Relaxed point defects in TlScSiS3Se (P21)

Each is one defect in a periodic cell, named by the atoms that it adds and removes. Nearby atoms may have rearranged, and its site needn't be the most stable one. Unless it was free, the lattice is the bulk crystal's, which may come from another functional.

Hf in place of one Sc atom (HfS48Sc15Se16Si16Tl16, charge -1), loosely relaxed in r2SCAN:
112
Lattice="-12.9846 0 -0.0384 -6.5206 0 12.4162 0 16.6457 0" pbc="T T T"
Sc -9.605 12.1 0.217
Sc -3.114 12.089 0.223
S -8.127 5.605 0.349
S -1.589 5.643 0.424
S -11.27 5.772 0.556
S -4.838 5.818 0.654
Si -13.119 13.832 0.721
Si -6.595 13.825 0.734
Tl -12.919 8.899 0.752
Tl -6.433 8.905 0.774
S -8.114 2.514 1.268
S -1.632 2.434 1.408
S -11.35 2.658 1.458
S -13.525 11.904 1.495
S -7.028 11.908 1.518
S -4.876 2.598 1.62
Se -9.827 9.643 1.615
Se -3.336 9.643 1.634
Tl -9.742 16.094 1.557
Tl -3.26 16.037 1.686
Sc -13.118 4.501 2.255
Sc -6.636 4.525 2.278
Se -13.113 15.253 2.453
Se -6.559 15.256 2.46
S -10.278 12.996 2.584
S -3.785 12.997 2.593
Si -9.642 2.815 2.709
Si -3.148 2.761 2.856
Si -9.866 11.082 3.35
Si -3.365 11.079 3.37
S -9.224 4.726 3.508
S -2.712 4.679 3.613
Se -12.897 6.937 3.616
Se -6.413 6.965 3.663
Sc -12.865 12.849 3.853
Sc -6.369 12.854 3.874
Tl -9.738 7.704 4.427
Tl -3.248 7.683 4.434
Se -9.676 1.407 4.472
Se -3.172 1.354 4.62
S -12.453 3.601 4.615
S -5.983 3.623 4.641
S -14.625 10.935 4.561
S -8.131 10.938 4.573
S -11.391 10.781 4.792
S -4.896 10.794 4.808
Tl -6.588 0.615 5.33
Si -12.872 5.534 5.372
Si -6.397 5.547 5.406
Tl -13.096 0.649 5.522
S -14.643 14.181 5.486
S -8.158 14.183 5.515
S -11.383 14.01 5.72
S -4.893 14.026 5.739
Sc -9.893 3.792 5.886
Sc -3.39 3.789 6.043
Sc -16.125 12.124 6.406
Sc -9.627 12.104 6.417
S -14.608 5.707 6.582
S -8.146 5.715 6.602
S -11.356 5.904 6.795
S -4.882 5.9 6.836
Si -13.128 13.855 6.92
Si -6.627 13.858 6.942
Tl -12.997 8.908 7.021
Tl -6.463 8.92 7.024
S -8.174 2.485 7.537
S -13.557 11.936 7.707
S -7.055 11.933 7.722
S -14.722 2.553 7.819
S -11.42 2.688 7.752
Se -9.85 9.646 7.826
Se -16.349 9.668 7.812
S -4.935 2.723 7.86
Tl -9.792 16.034 7.941
Tl -16.295 16.264 8.292
Sc -6.71 4.548 8.484
Sc -13.175 4.615 8.501
Se -13.087 15.271 8.668
Se -6.649 15.268 8.692
S -16.797 13.023 8.778
S -10.302 12.995 8.792
Si -9.695 2.772 8.996
Si -16.3 3.118 9.185
Si -16.377 11.101 9.541
Si -9.875 11.073 9.56
S -15.737 5.154 9.683
S -9.228 4.678 9.792
Se -6.418 6.947 9.905
Se -12.78 7.003 9.924
Sc -12.871 12.844 10.057
Sc -6.396 12.851 10.079
Se -9.686 1.341 10.721
Tl -9.654 7.701 10.703
S -12.525 3.6 10.815
S -5.939 3.586 10.828
Tl -16.136 7.807 10.841
S -14.638 10.949 10.762
S -8.141 10.925 10.78
S -17.896 10.81 10.994
S -11.399 10.783 11.004
Se -16.197 0.929 11.155
Tl -13.131 0.532 11.613
Si -12.871 5.522 11.616
Si -6.365 5.512 11.628
Tl -6.277 0.496 11.677
S -14.643 14.15 11.718
S -8.177 14.15 11.738
Hf -16.377 3.615 11.76
S -17.899 14.001 11.927
S -11.386 13.991 11.932
Sc -9.889 3.718 12.164

Hf in place of one Sc atom (HfS48Sc15Se16Si16Tl16, atomic moments summing to 0.6 μB), loosely relaxed in r2SCAN:
112
Lattice="-12.9846 0 -0.0384 -6.5206 0 12.4162 0 16.6457 0" pbc="T T T"
Sc -9.628 12.113 0.213
Sc -3.139 12.114 0.233
S -8.105 5.705 0.45
S -1.614 5.699 0.44
S -11.327 5.867 0.625
S -4.851 5.839 0.726
Si -13.129 13.862 0.717
Si -6.637 13.864 0.736
Tl -12.971 8.929 0.794
Tl -6.479 8.927 0.774
S -8.061 2.504 1.358
S -1.614 2.474 1.376
S -13.558 11.941 1.497
S -7.063 11.941 1.515
S -11.349 2.612 1.563
S -4.875 2.661 1.611
Se -9.847 9.663 1.619
Se -3.359 9.664 1.639
Tl -9.8 16.016 1.712
Tl -3.296 16.029 1.735
Sc -13.112 4.522 2.278
Hf -6.623 4.502 2.286
Se -13.105 15.279 2.46
Se -6.616 15.279 2.48
S -10.314 13.012 2.586
S -3.82 13.015 2.606
Si -9.622 2.754 2.792
Si -3.125 2.765 2.838
Si -9.877 11.092 3.356
Si -3.388 11.093 3.374
S -9.145 4.68 3.533
S -2.684 4.685 3.6
Se -6.376 6.919 3.651
Se -12.88 6.963 3.677
Sc -12.883 12.853 3.853
Sc -6.39 12.857 3.87
Tl -9.714 7.708 4.432
Se -9.647 1.339 4.539
Tl -3.161 7.712 4.476
Se -3.143 1.332 4.574
S -12.403 3.631 4.634
S -5.957 3.611 4.626
S -14.64 10.948 4.56
S -8.145 10.953 4.58
S -11.401 10.796 4.8
S -4.912 10.804 4.82
Tl -13.002 0.615 5.357
Tl -6.518 0.59 5.375
Si -12.843 5.546 5.422
Si -6.366 5.534 5.422
S -14.672 14.189 5.504
S -8.179 14.193 5.527
S -11.405 14.019 5.724
S -4.912 14.023 5.746
Sc -9.848 3.797 5.938
Sc -3.339 3.778 5.97
Sc -16.136 12.114 6.41
Sc -9.645 12.113 6.429
S -14.58 5.699 6.635
S -8.097 5.702 6.638
S -11.312 5.881 6.844
S -4.83 5.852 6.843
Si -13.144 13.862 6.932
Tl -12.981 8.919 7.047
Tl -6.48 8.933 7.038
Si -6.651 13.861 6.953
S -14.577 2.48 7.574
S -8.087 2.481 7.571
S -13.571 11.942 7.715
S -7.078 11.941 7.735
S -11.347 2.636 7.784
S -4.855 2.631 7.813
Se -16.354 9.663 7.822
Se -9.859 9.663 7.842
Tl -16.306 16.046 7.903
Tl -9.817 16.043 7.92
Sc -13.099 4.538 8.51
Sc -6.619 4.533 8.514
Se -13.121 15.282 8.673
Se -6.63 15.28 8.695
S -16.819 13.016 8.782
S -10.325 13.018 8.8
Si -16.113 2.776 9.007
Si -9.618 2.775 9.012
Si -16.383 11.097 9.554
Si -9.892 11.099 9.573
S -15.681 4.698 9.774
S -9.193 4.693 9.785
Se -12.866 6.933 9.942
Se -6.399 6.957 9.91
Sc -12.896 12.861 10.07
Sc -6.403 12.859 10.089
Tl -16.214 7.713 10.636
Se -16.151 1.348 10.744
Se -9.651 1.339 10.743
Tl -9.687 7.722 10.654
S -14.651 10.956 10.778
S -8.16 10.956 10.797
S -12.432 3.602 10.857
S -5.952 3.619 10.872
S -17.908 10.803 10.997
S -11.417 10.808 11.016
Tl -13.035 0.615 11.558
Tl -6.537 0.612 11.583
Si -12.872 5.495 11.684
Si -6.392 5.536 11.655
S -14.685 14.194 11.726
S -8.193 14.194 11.747
S -17.909 14.021 11.927
S -11.418 14.024 11.946
Sc -16.381 3.802 12.139
Sc -9.889 3.784 12.161

Hf in place of one Sc atom (HfS96Sc31Se32Si32Tl32, charge +1), relaxed in r2SCAN:
224
Lattice="12.9563 0 12.4738 6.4782 16.6457 6.2369 -6.5347 0 18.6339" pbc="T T T"
S 1.647 2.652 1.587
Tl 3.295 7.729 4.495
Se 3.355 1.331 4.551
S 0.555 3.603 4.674
Tl -0.052 0.575 5.409
Sc 3.125 3.788 5.986
S 4.882 5.705 6.684
S 1.658 5.864 6.879
Si 6.337 13.854 6.988
Tl 6.502 8.927 7.074
S 4.885 2.478 7.605
S 1.628 2.628 7.83
S 5.909 11.935 7.771
S 8.125 2.634 7.862
Se 3.122 9.66 7.877
Sc -0.14 4.532 8.544
Sc 6.356 4.539 8.561
Se 6.355 15.28 8.724
S 9.152 13.011 8.853
Si 3.362 2.769 9.051
Si 3.096 11.093 9.611
Si 9.591 11.093 9.628
S 3.797 4.688 9.825
Se 6.594 6.956 9.961
Sc 6.591 12.859 10.122
Tl 3.296 7.718 10.69
Tl 9.758 7.715 10.713
Se 3.333 1.337 10.786
Se 9.807 1.332 10.815
S 4.83 10.95 10.831
S 0.542 3.613 10.896
S 7.044 3.616 10.916
S 8.064 10.795 11.068
Tl -0.033 0.586 11.594
Tl 6.446 0.586 11.623
Si 0.116 5.534 11.679
Si 6.615 5.535 11.703
S 4.798 14.192 11.781
S 11.288 14.193 11.796
S 8.064 14.022 11.999
Sc 3.117 3.776 12.193
Sc 9.595 3.784 12.229
Sc 3.337 12.11 12.683
Sc 9.824 12.107 12.7
S 4.873 5.697 12.905
S 11.375 5.719 12.937
S 1.656 5.867 13.095
S 8.144 5.866 13.128
Si 6.325 13.856 13.205
Si 12.814 13.863 13.221
Tl 6.483 8.925 13.286
Tl 12.958 8.977 13.314
S 4.874 2.473 13.837
S -1.62 2.493 13.857
S 11.36 2.469 13.858
S 1.621 2.614 14.042
S 5.897 11.936 13.989
S 12.384 11.944 14.01
S 8.101 2.621 14.075
Se 3.109 9.664 14.093
Se 9.605 9.661 14.111
Tl 9.647 16.017 14.221
Sc -0.082 4.543 14.73
Sc 6.342 4.533 14.783
Sc 12.788 4.534 14.824
Se 6.344 15.278 14.946
Se 12.835 15.283 14.962
S 2.645 13.016 15.054
S 9.138 13.011 15.072
S 15.631 13.014 15.092
Si -3.165 2.783 15.262
Si 3.346 2.766 15.274
Si 9.832 2.762 15.297
Si 3.081 11.097 15.826
Si 9.575 11.093 15.847
Si 16.067 11.094 15.862
S -2.781 4.707 16.08
S 3.763 4.687 16.052
S 10.265 4.685 16.065
Se 0.075 6.947 16.145
Se 13.064 6.947 16.186
Se 6.568 6.955 16.179
Sc 6.58 12.854 16.34
Sc 13.07 12.861 16.363
Tl 3.296 7.727 16.912
Tl 9.75 7.716 16.937
Se 3.317 1.335 17.011
Se 9.801 1.336 17.036
S 4.813 10.95 17.047
Se -3.182 1.415 17.055
S 0.507 3.598 17.094
S 7.014 3.615 17.137
S 11.308 10.951 17.067
S 1.555 10.803 17.269
S 8.05 10.796 17.288
S 14.541 10.794 17.303
Tl 0.048 0.545 17.824
Tl 6.454 0.585 17.851
Si 0.103 5.517 17.869
Si 6.585 5.534 17.921
Si 13.087 5.528 17.931
S 4.781 14.193 18.001
S 11.275 14.192 18.018
S 17.766 14.186 18.035
S 1.559 14.026 18.203
S 8.049 14.023 18.216
S 14.543 14.02 18.238
Hf -3.406 3.816 18.405
Sc 3.087 3.775 18.423
Sc 9.576 3.784 18.446
Sc 3.322 12.105 18.901
Sc 9.813 12.107 18.92
Sc 16.302 12.101 18.939
S -1.671 5.676 19.066
S 4.84 5.697 19.123
S 11.347 5.693 19.136
S 1.597 5.866 19.317
S 8.112 5.866 19.346
Si 6.311 13.859 19.423
Si 12.802 13.857 19.443
Tl 6.475 8.926 19.501
Tl 12.954 8.928 19.524
Tl 0.005 8.96 19.485
S -1.687 2.518 19.962
S 4.839 2.474 20.054
S 11.342 2.474 20.078
S -0.612 11.941 20.187
S 5.882 11.939 20.205
S 12.374 11.938 20.226
S 1.574 2.629 20.275
S 8.083 2.627 20.299
Se 3.099 9.658 20.309
Se 9.587 9.662 20.332
Tl 3.142 15.989 20.36
Tl 9.649 16.017 20.415
Tl 16.111 16.013 20.456
Sc 6.319 4.537 21.003
Sc -0.156 4.554 20.992
Se 6.325 15.283 21.16
Se 12.821 15.28 21.182
S 2.63 13.01 21.272
S 9.123 13.016 21.289
S 15.616 13.011 21.309
Si -3.165 2.779 21.481
Si 3.313 2.772 21.495
Si 9.818 2.77 21.52
Si 3.068 11.091 22.044
Si 9.558 11.098 22.064
S -2.727 4.696 22.24
S 3.751 4.69 22.267
S 10.252 4.692 22.289
Se 0.066 6.956 22.368
Se 6.556 6.955 22.403
Se 13.049 6.955 22.414
Sc 0.073 12.856 22.543
Sc 6.562 12.862 22.556
Sc 13.056 12.857 22.578
Tl 3.267 7.716 23.135
Tl 9.75 7.72 23.149
Se 3.293 1.338 23.229
S -1.692 10.948 23.244
Se 9.796 1.345 23.261
S 0.501 3.612 23.33
S 4.802 10.949 23.263
S 11.292 10.953 23.284
S 7.004 3.614 23.357
S 1.543 10.793 23.485
S 8.035 10.805 23.507
S 14.528 10.8 23.527
Tl 6.411 0.586 24.046
Tl -0.041 0.571 24.064
Si 0.087 5.536 24.113
Si 6.582 5.533 24.144
S 4.765 14.193 24.213
S 11.26 14.195 24.233
S 1.543 14.021 24.416
S 8.033 14.033 24.432
S 14.53 14.026 24.452
Sc 3.081 3.782 24.64
Sc 9.566 3.786 24.655
Sc 3.306 12.106 25.115
Sc 9.799 12.115 25.134
S 4.844 5.692 25.354
S 11.339 5.692 25.372
S 1.617 5.868 25.532
S 8.109 5.863 25.569
Si 6.292 13.861 25.638
Tl 6.453 8.934 25.7
Tl 12.951 8.937 25.714
Si 12.788 13.859 25.655
S 4.848 2.467 26.273
S 5.869 11.94 26.422
S 12.359 11.941 26.441
S 8.068 2.62 26.522
Se 3.087 9.661 26.527
Se 9.573 9.67 26.548
Tl 3.128 15.998 26.622
Tl 9.656 16.018 26.664
Tl 16.116 16.022 26.671
Sc 6.319 4.528 27.222
Se 6.31 15.287 27.373
Se 12.812 15.283 27.396
S 9.108 13.024 27.504
Si 3.326 2.766 27.714
Si 9.543 11.108 28.278
S 3.788 4.675 28.5
Se 6.558 6.949 28.616
Sc 6.541 12.864 28.774
Sc 13.043 12.862 28.793
Tl 9.737 7.789 29.349
S 4.788 10.95 29.483
S 11.278 10.958 29.499
S 7.038 3.61 29.635
S 8.02 10.807 29.721
Tl 6.324 0.542 30.275
Si 6.569 5.548 30.363
S 11.247 14.195 30.453
S 8.021 14.024 30.651
Sc 9.786 12.108 31.357
S 8.14 5.859 31.764
Si 12.772 13.863 31.879
Se 9.56 9.663 32.762
Tl 9.606 16.018 32.863
Se 12.798 15.281 33.619

Hf in place of one Sc atom (HfS48Sc15Se16Si16Tl16, charge +1), relaxed in HSE06:
112
Lattice="-12.9846 0 -0.0384 -6.5206 0 12.4162 0 16.6457 0" pbc="T T T"
Sc -9.628 12.116 0.212
Sc -3.138 12.121 0.232
S -8.114 5.655 0.39
S -1.583 5.693 0.455
S -11.28 5.851 0.612
S -4.856 5.853 0.641
Si -13.126 13.851 0.717
Si -6.638 13.852 0.735
Tl -12.977 8.993 0.816
Tl -6.444 8.974 0.833
S -8.152 2.524 1.291
S -1.621 2.477 1.388
S -11.341 2.665 1.547
S -13.582 11.946 1.507
S -7.086 11.944 1.524
S -4.871 2.635 1.601
Se -9.845 9.682 1.621
Se -3.348 9.683 1.642
Tl -9.782 15.985 1.734
Tl -3.284 15.997 1.786
Sc -13.151 4.521 2.307
Sc -6.605 4.538 2.317
Se -13.099 15.263 2.458
Se -6.614 15.266 2.475
S -10.336 13.012 2.576
S -3.845 13.014 2.595
Si -9.625 2.788 2.808
Si -3.143 2.77 2.83
Si -9.874 11.106 3.354
Si -3.382 11.11 3.375
S -9.158 4.691 3.572
S -2.682 4.685 3.592
Se -12.884 6.917 3.664
Se -6.39 6.924 3.692
Sc -12.875 12.855 3.853
Sc -6.387 12.855 3.869
Tl -9.69 7.73 4.413
Tl -3.194 7.725 4.442
Se -9.638 1.354 4.513
Se -3.16 1.359 4.573
S -12.409 3.6 4.629
S -14.64 10.974 4.561
S -8.148 10.969 4.579
S -5.924 3.609 4.652
S -11.393 10.812 4.798
S -4.902 10.815 4.818
Tl -13.032 0.578 5.348
Tl -6.516 0.57 5.362
Si -12.852 5.516 5.411
Si -6.363 5.521 5.441
S -14.666 14.192 5.516
S -8.172 14.187 5.528
S -11.408 14.012 5.73
S -4.915 14.014 5.749
Sc -9.849 3.787 5.947
Sc -3.374 3.791 5.962
Sc -16.134 12.119 6.411
Sc -9.642 12.117 6.43
S -14.583 5.67 6.627
S -8.093 5.677 6.653
S -11.323 5.854 6.828
S -4.84 5.852 6.865
Si -13.14 13.851 6.937
Tl -12.968 8.958 7.015
Tl -6.484 8.957 7.034
Si -6.651 13.85 6.954
S -14.605 2.502 7.599
S -8.101 2.477 7.581
S -13.592 11.942 7.722
S -7.099 11.942 7.74
S -11.339 2.638 7.787
S -4.87 2.638 7.824
Se -16.351 9.684 7.82
Se -9.858 9.681 7.843
Tl -16.296 15.981 7.886
Tl -9.801 16 7.954
Sc -13.068 4.534 8.475
Sc -6.622 4.525 8.521
Se -13.123 15.264 8.677
Se -6.622 15.264 8.693
S -16.841 13.02 8.774
S -10.349 13.014 8.795
Si -16.142 2.791 9.009
Si -9.619 2.769 9.023
Si -16.38 11.115 9.549
Si -9.889 11.109 9.574
S -15.73 4.707 9.822
S -9.146 4.668 9.816
Se -12.899 6.918 9.877
Se -6.397 6.921 9.914
Sc -12.893 12.855 10.067
Sc -6.402 12.856 10.085
Tl -9.705 7.724 10.614
Tl -16.203 7.789 10.594
Se -16.16 1.433 10.8
Se -9.666 1.352 10.763
S -12.434 3.598 10.832
S -14.656 10.97 10.776
S -8.163 10.972 10.8
S -5.886 3.607 10.931
S -17.899 10.815 10.993
S -11.409 10.816 11.019
Tl -12.922 0.545 11.56
Tl -6.594 0.541 11.579
Si -12.867 5.505 11.607
Si -6.378 5.532 11.662
S -14.68 14.187 11.727
S -8.186 14.19 11.749
S -17.914 14.01 11.925
S -11.423 14.016 11.946
Hf -16.38 3.823 12.145
Sc -9.884 3.783 12.173

Hf in place of one Sc atom (HfS48Sc15Se16Si16Tl16, atomic moments summing to 0.6 μB), relaxed in HSE06:
112
Lattice="-12.9846 0 -0.0384 -6.5206 0 12.4162 0 16.6457 0" pbc="T T T"
Sc -9.627 12.12 0.211
Sc -3.136 12.122 0.229
S -8.103 5.646 0.415
S -1.601 5.694 0.452
S -11.304 5.838 0.631
S -4.852 5.862 0.633
Si -13.125 13.85 0.716
Si -6.635 13.845 0.735
Tl -6.454 8.936 0.827
Tl -12.968 8.953 0.81
S -8.126 2.481 1.298
S -1.627 2.482 1.373
S -13.576 11.941 1.505
S -7.081 11.936 1.523
S -11.376 2.622 1.554
S -4.869 2.632 1.591
Se -9.847 9.685 1.62
Se -3.349 9.684 1.642
Tl -9.776 16.043 1.735
Tl -3.278 16.013 1.783
Sc -13.123 4.512 2.283
Sc -6.635 4.518 2.293
Se -13.1 15.258 2.459
Se -6.61 15.258 2.475
S -10.331 13.017 2.577
S -3.841 13.014 2.595
Si -9.633 2.836 2.74
Si -3.144 2.78 2.817
Si -9.875 11.109 3.353
Si -3.381 11.108 3.375
S -9.162 4.715 3.565
S -2.678 4.686 3.593
Se -12.889 6.929 3.666
Se -6.38 6.928 3.694
Sc -12.876 12.854 3.853
Sc -6.387 12.853 3.871
Tl -9.698 7.698 4.397
Tl -3.2 7.702 4.438
Se -9.63 1.393 4.484
Se -3.159 1.359 4.553
S -12.409 3.609 4.626
S -5.918 3.613 4.647
S -14.641 10.967 4.561
S -8.15 10.964 4.578
S -11.393 10.809 4.795
S -4.901 10.809 4.815
Tl -13.016 0.621 5.335
Tl -6.551 0.618 5.344
Si -12.855 5.521 5.406
Si -6.361 5.521 5.436
S -14.665 14.192 5.517
S -8.171 14.186 5.53
S -11.408 14.015 5.73
S -4.915 14.015 5.748
Sc -9.845 3.791 5.924
Sc -3.371 3.789 5.966
Sc -16.135 12.12 6.411
Sc -9.642 12.119 6.428
S -14.587 5.689 6.611
S -8.091 5.687 6.647
S -11.325 5.863 6.82
S -4.838 5.856 6.861
Si -13.14 13.849 6.937
Tl -12.974 8.928 7.018
Tl -6.486 8.931 7.034
Si -6.649 13.848 6.954
S -14.6 2.492 7.57
S -8.102 2.48 7.571
S -13.588 11.939 7.72
S -7.096 11.938 7.74
S -11.344 2.645 7.777
S -4.862 2.628 7.817
Se -16.353 9.685 7.819
Se -9.858 9.683 7.84
Tl -16.297 16.013 7.911
Tl -9.804 16.026 7.942
Sc -13.097 4.537 8.48
Sc -6.613 4.521 8.517
Se -13.119 15.26 8.677
Se -6.625 15.26 8.693
S -16.838 13.017 8.776
S -10.346 13.014 8.794
Si -16.126 2.782 9.012
Si -9.623 2.778 9.009
Si -16.379 11.109 9.552
Si -9.889 11.108 9.572
S -15.672 4.698 9.779
S -9.15 4.676 9.801
Se -12.887 6.941 9.875
Se -6.404 6.931 9.908
Sc -12.895 12.853 10.069
Sc -6.401 12.856 10.088
Tl -16.208 7.708 10.617
Tl -9.718 7.693 10.605
Se -9.663 1.356 10.744
Se -16.136 1.366 10.757
S -12.419 3.618 10.824
S -14.655 10.964 10.777
S -8.163 10.966 10.797
S -5.893 3.631 10.892
S -17.899 10.81 10.992
S -11.407 10.81 11.014
Tl -12.968 0.597 11.573
Tl -6.534 0.605 11.58
Si -12.884 5.523 11.613
Si -6.382 5.541 11.666
S -14.677 14.187 11.73
S -8.185 14.192 11.751
S -17.914 14.014 11.926
S -11.422 14.014 11.946
Hf -16.386 3.809 12.127
Sc -9.894 3.799 12.159

Hf in place of one Sc atom (HfS48Sc15Se16Si16Tl16, charge -1), relaxed in HSE06:
112
Lattice="-12.9846 0 -0.0384 -6.5206 0 12.4162 0 16.6457 0" pbc="T T T"
Sc -9.604 12.101 0.217
Sc -3.11 12.091 0.225
S -8.124 5.592 0.348
S -1.583 5.633 0.419
S -11.275 5.77 0.553
S -4.846 5.812 0.641
Si -13.113 13.818 0.723
Si -6.595 13.812 0.737
Tl -12.906 8.908 0.768
Tl -6.427 8.913 0.793
S -8.115 2.514 1.278
S -1.641 2.446 1.406
S -11.349 2.673 1.454
S -13.546 11.903 1.503
S -7.049 11.907 1.527
S -4.87 2.614 1.615
Se -9.822 9.66 1.616
Se -3.331 9.658 1.638
Tl -9.75 16.094 1.586
Tl -3.263 16.025 1.718
Sc -13.116 4.499 2.248
Sc -6.642 4.518 2.272
Se -13.104 15.235 2.453
Se -6.56 15.236 2.463
S -10.301 12.997 2.576
S -3.807 12.993 2.588
Si -9.647 2.827 2.702
Si -3.151 2.776 2.854
Si -9.864 11.093 3.349
Si -3.361 11.089 3.371
S -9.205 4.725 3.509
S -2.691 4.682 3.618
Se -12.896 6.917 3.607
Se -6.423 6.944 3.648
Sc -12.863 12.844 3.854
Sc -6.366 12.846 3.876
Tl -9.732 7.697 4.386
Tl -3.248 7.676 4.398
Se -9.68 1.42 4.459
Se -3.178 1.38 4.618
S -12.431 3.602 4.603
S -5.962 3.624 4.63
S -14.628 10.95 4.565
S -8.137 10.951 4.576
S -11.381 10.791 4.794
S -4.886 10.802 4.808
Tl -6.591 0.618 5.317
Si -12.874 5.524 5.363
Si -6.395 5.539 5.395
Tl -13.102 0.646 5.49
S -14.634 14.172 5.49
S -8.153 14.174 5.524
S -11.387 13.997 5.726
S -4.9 14.01 5.74
Sc -9.892 3.797 5.882
Sc -3.388 3.798 6.036
Sc -16.121 12.131 6.411
Sc -9.625 12.105 6.421
S -14.601 5.698 6.578
S -8.139 5.706 6.59
S -11.363 5.893 6.783
S -4.883 5.897 6.82
Si -13.128 13.842 6.926
Si -6.626 13.845 6.948
Tl -12.988 8.919 7.038
Tl -6.452 8.93 7.043
S -8.179 2.497 7.537
S -13.575 11.934 7.717
S -7.076 11.931 7.731
S -14.734 2.569 7.821
S -11.412 2.703 7.75
Se -16.342 9.688 7.815
Se -9.845 9.663 7.83
S -4.932 2.737 7.851
Tl -9.794 16.024 7.98
Tl -16.295 16.268 8.355
Sc -6.706 4.549 8.471
Sc -13.172 4.612 8.499
Se -13.076 15.248 8.673
Se -6.648 15.246 8.7
S -16.818 13.022 8.776
S -10.324 12.992 8.79
Si -9.693 2.786 8.994
Si -16.309 3.118 9.186
Si -16.374 11.111 9.545
Si -9.87 11.083 9.562
S -15.722 5.137 9.689
S -9.2 4.679 9.796
Se -6.421 6.923 9.901
Se -12.777 6.985 9.92
Sc -12.87 12.837 10.063
Sc -6.39 12.845 10.082
Se -9.687 1.366 10.72
Tl -9.663 7.693 10.668
S -12.513 3.597 10.809
S -5.907 3.59 10.816
Tl -16.152 7.796 10.816
S -8.143 10.94 10.784
S -14.643 10.96 10.767
S -17.888 10.817 10.996
S -11.389 10.788 11.006
Se -16.218 0.95 11.201
Tl -13.183 0.54 11.595
Si -12.878 5.512 11.611
Si -6.362 5.503 11.628
Tl -6.29 0.509 11.654
S -14.638 14.139 11.727
S -8.168 14.147 11.748
Hf -16.37 3.616 11.767
S -17.901 13.987 11.93
S -11.388 13.977 11.939
Sc -9.891 3.731 12.163
